Relaxed structures from a DFT study of the aqueous cleavage of the Ge-O bond of Ge(OH)2F-OGe(OH)3 (a cluster model of GeO2) by OH⁻; 3 further explicit waters

They can include metastable forms and fragments. Learned potentials proposed many of the starting structures.

The reactants' complex (1 F, 2 Ge, 12 H and 10 O atoms, charge -1, singlet), relaxed in B3LYP-D4 in a continuum of water:
25
pbc="F F F"
O -1.337 -0.922 -0.006
Ge 0.306 -1.464 -0.452
O 0.218 -2.235 -2.034
O 0.969 -2.658 0.665
O 1.372 -0.039 -0.567
Ge 1.353 1.44 0.442
O 1.078 1.156 2.106
O 0.357 2.664 -0.378
F 2.992 2.082 0.177
O 1.835 -1.296 2.823
O -1.345 0.145 2.455
O -1.674 1.263 -1.629
O -0.689 -0.287 -3.714
H -1.383 -0.552 0.923
H -0.098 -1.579 -2.712
H 1.29 -2.209 1.499
H 1.569 -0.356 2.582
H -0.406 2.239 -0.845
H 1.325 -1.507 3.619
H -0.448 0.593 2.371
H -1.987 0.867 2.525
H -2.571 1.63 -1.671
H -1.72 0.495 -1.006
H 0.055 0.183 -4.121
H -1.059 0.345 -3.053

The products' complex (1 F, 2 Ge, 12 H and 10 O atoms, charge -1, singlet), relaxed in B3LYP-D4 in a continuum of water:
25
pbc="F F F"
O -1.987 -0.654 -3.5
Ge -1.305 -0.141 -1.944
O 0.254 0.64 -2.263
O -2.541 0.967 -1.336
O -1.118 -1.586 -0.922
Ge 1.333 0.231 1.418
O 2.458 0.418 2.812
O -0.013 -0.982 1.473
F 0.133 1.464 2.308
O 1.413 1.43 0.056
O 1.459 -2.775 -1.343
O 2.395 -0.999 0.545
O -2.277 1.857 1.199
H -1.373 -1.2 -4.017
H 0.707 0.915 -1.422
H -2.393 1.259 -0.396
H 2.099 1.065 3.44
H -0.751 -0.631 1.996
H 0.944 2.244 0.3
H 1.84 -2.15 -0.681
H 0.518 -2.512 -1.364
H 3.239 -0.608 0.275
H -0.73 -1.365 -0.032
H -2.908 1.399 1.775
H -1.397 1.715 1.622

An intermediate (1 F, 2 Ge, 12 H and 10 O atoms, charge -1, singlet), relaxed in B3LYP-D4 in a continuum of water:
25
pbc="F F F"
O -2.85 0.235 -0.971
Ge -1.106 0.331 -1.277
O -0.569 2.012 -1.041
O -0.904 -0.121 -2.986
O -0.223 -0.78 -0.228
Ge 1.424 -1.644 -0.49
O 1.073 -1.871 -2.258
O 1.002 -2.916 0.714
F 3.064 -2.517 -0.74
O -0.671 0.235 2.288
O -3.196 1.062 1.613
O 2.333 -0.169 0.051
O 1.169 2.027 1.083
H -3.057 0.566 -0.057
H 0.058 2.092 -0.278
H -0.168 -0.777 -3.015
H 1.834 -2.27 -2.708
H 0.104 -2.753 1.043
H -0.514 -0.267 1.452
H -3.233 2.029 1.671
H -2.286 0.82 1.928
H 1.705 1.262 0.747
H 3.288 -0.337 0.052
H 1.793 2.753 1.224
H -0.068 0.996 2.179

An intermediate (1 F, 2 Ge, 12 H and 10 O atoms, charge -1, singlet), relaxed in B3LYP-D4 in a continuum of water:
25
pbc="F F F"
O -2.278 -0.256 -0.642
Ge -1.181 1.038 -0.866
O -0.97 1.571 -2.565
O -1.477 2.527 0.054
O 0.517 0.536 -0.318
Ge 1.639 1.023 1.268
O 1.047 2.708 1.005
O 0.755 -0.064 2.359
F 2.74 1.572 2.646
O 3.018 0.403 0.301
O -1.382 -1.54 1.5
O 1.032 -1.802 -1.322
O -1.514 -2.364 -2.049
H 0.128 -2.121 -1.589
H -1.121 0.842 -3.188
H -0.631 2.802 0.485
H 1.362 3.288 1.717
H -0.004 -0.554 1.947
H 3.833 0.469 0.825
H -1.786 -1.069 0.71
H 0.76 -0.383 -0.687
H -2.047 -1.476 2.201
H 1.331 -2.416 -0.634
H -1.896 -3.151 -1.632
H -1.874 -1.583 -1.526
